Relaxed structures from a DFT study of H2S adsorbed on bare Ge(100), with buckled dimers (p(2×2))

They can include metastable forms and reference structures, such as a clean host or a free molecule. Learned potentials proposed many of the starting structures, and made any amorphous part.

A slab (Ge56H18S), relaxed in r2SCAN+rVV10 with the first 32 atoms held:
75
Lattice="11.3135 0 0 0 11.3135 0 0 0 27" pbc="T T F"
H 3.683 0.842 5.007
H 9.322 0.855 5
H 4.815 1.974 5.007
H 10.459 1.992 5
H 0.855 3.665 5
H 6.498 3.683 5.007
H 1.992 4.802 5
H 7.63 4.815 5.007
H 3.665 6.511 5
H 9.34 6.498 5.007
H 4.802 7.649 5
H 10.472 7.63 5.007
H 0.842 9.34 5.007
H 6.511 9.322 5
H 1.974 10.472 5.007
H 7.649 10.459 5
Ge 2.828 0 5.938
Ge 8.485 0 5.938
Ge 0 2.828 5.938
Ge 5.657 2.828 5.938
Ge 2.828 5.657 5.938
Ge 8.485 5.657 5.938
Ge 0 8.485 5.938
Ge 5.657 8.485 5.938
Ge 1.414 1.414 7.353
Ge 7.071 1.414 7.353
Ge 4.243 4.243 7.353
Ge 9.899 4.243 7.353
Ge 1.414 7.071 7.353
Ge 7.071 7.071 7.353
Ge 4.243 9.899 7.353
Ge 9.899 9.899 7.353
Ge 11.306 0.007 8.759
Ge 8.53 2.786 8.761
Ge 2.783 2.871 8.759
Ge 0.01 5.645 8.762
Ge 5.646 5.674 8.755
Ge 2.871 8.442 8.763
Ge 8.442 8.525 8.76
Ge 5.665 11.304 8.76
Ge 4.215 1.433 10.078
Ge 7.09 4.233 10.069
Ge 9.879 7.089 10.082
Ge 1.436 9.883 10.085
Ge 9.929 1.395 10.262
Ge 1.394 4.261 10.267
Ge 4.26 7.046 10.267
Ge 7.05 9.914 10.26
Ge 5.662 2.837 11.435
Ge 8.493 5.646 11.47
Ge 0.002 8.48 11.466
Ge 2.84 11.297 11.47
Ge 0.019 2.814 11.734
Ge 2.835 5.641 11.73
Ge 5.658 8.478 11.721
Ge 8.493 11.309 11.705
Ge 7.08 1.576 12.973
Ge 4.088 9.871 13.038
Ge 1.6 1.437 13.076
Ge 4.216 4.059 13.061
Ge 9.752 4.198 13.071
Ge 7.223 7.088 13.056
Ge 1.443 7.217 13.061
Ge 9.878 9.751 13.053
Ge 6.352 4.942 13.83
Ge 0.713 10.611 13.833
Ge 10.617 6.346 13.869
Ge 5.051 0.619 13.987
Ge 8.021 3.231 14.626
Ge 3.296 2.371 14.714
Ge 8.918 8.053 14.654
Ge 2.397 8.924 14.656
H 6.93 10.346 15.748
H 6.907 0.931 16.234
S 6.014 11.223 16.226

A slab (Ge56H18S), relaxed in r2SCAN+rVV10 with the first 32 atoms held:
75
Lattice="11.3135 0 0 0 11.3135 0 0 0 27" pbc="T T F"
H 3.683 0.842 5.007
H 9.322 0.855 5
H 4.815 1.974 5.007
H 10.459 1.992 5
H 0.855 3.665 5
H 6.498 3.683 5.007
H 1.992 4.802 5
H 7.63 4.815 5.007
H 3.665 6.511 5
H 9.34 6.498 5.007
H 4.802 7.649 5
H 10.472 7.63 5.007
H 0.842 9.34 5.007
H 6.511 9.322 5
H 1.974 10.472 5.007
H 7.649 10.459 5
Ge 2.828 0 5.938
Ge 8.485 0 5.938
Ge 0 2.828 5.938
Ge 5.657 2.828 5.938
Ge 2.828 5.657 5.938
Ge 8.485 5.657 5.938
Ge 0 8.485 5.938
Ge 5.657 8.485 5.938
Ge 1.414 1.414 7.353
Ge 7.071 1.414 7.353
Ge 4.243 4.243 7.353
Ge 9.899 4.243 7.353
Ge 1.414 7.071 7.353
Ge 7.071 7.071 7.353
Ge 4.243 9.899 7.353
Ge 9.899 9.899 7.353
Ge 11.308 0.006 8.759
Ge 8.53 2.785 8.76
Ge 2.782 2.871 8.759
Ge 0.009 5.647 8.762
Ge 5.647 5.675 8.754
Ge 2.871 8.444 8.763
Ge 8.441 8.524 8.761
Ge 5.666 11.303 8.76
Ge 4.215 1.432 10.077
Ge 7.091 4.235 10.066
Ge 9.879 7.09 10.086
Ge 1.44 9.883 10.088
Ge 9.926 1.391 10.258
Ge 1.392 4.262 10.264
Ge 4.264 7.051 10.265
Ge 7.049 9.913 10.261
Ge 5.661 2.84 11.429
Ge 8.493 5.643 11.474
Ge 0.003 8.483 11.469
Ge 2.848 11.294 11.476
Ge 0.013 2.81 11.726
Ge 2.835 5.649 11.72
Ge 5.66 8.48 11.729
Ge 8.493 11.306 11.706
Ge 7.076 1.577 12.965
Ge 4.214 4.07 13.047
Ge 1.59 1.436 13.065
Ge 9.756 4.192 13.071
Ge 7.23 7.092 13.063
Ge 1.444 7.213 13.059
Ge 9.873 9.746 13.061
Ge 4.094 9.872 13.059
Ge 6.348 4.951 13.828
Ge 0.707 10.612 13.835
Ge 10.621 6.339 13.862
Ge 5.041 0.636 13.992
Ge 8.012 3.232 14.615
Ge 3.286 2.383 14.684
Ge 8.931 8.039 14.669
Ge 2.39 8.923 14.659
H 6.878 1.228 16.157
S 6.055 0.144 16.266
H 5.147 0.831 16.988
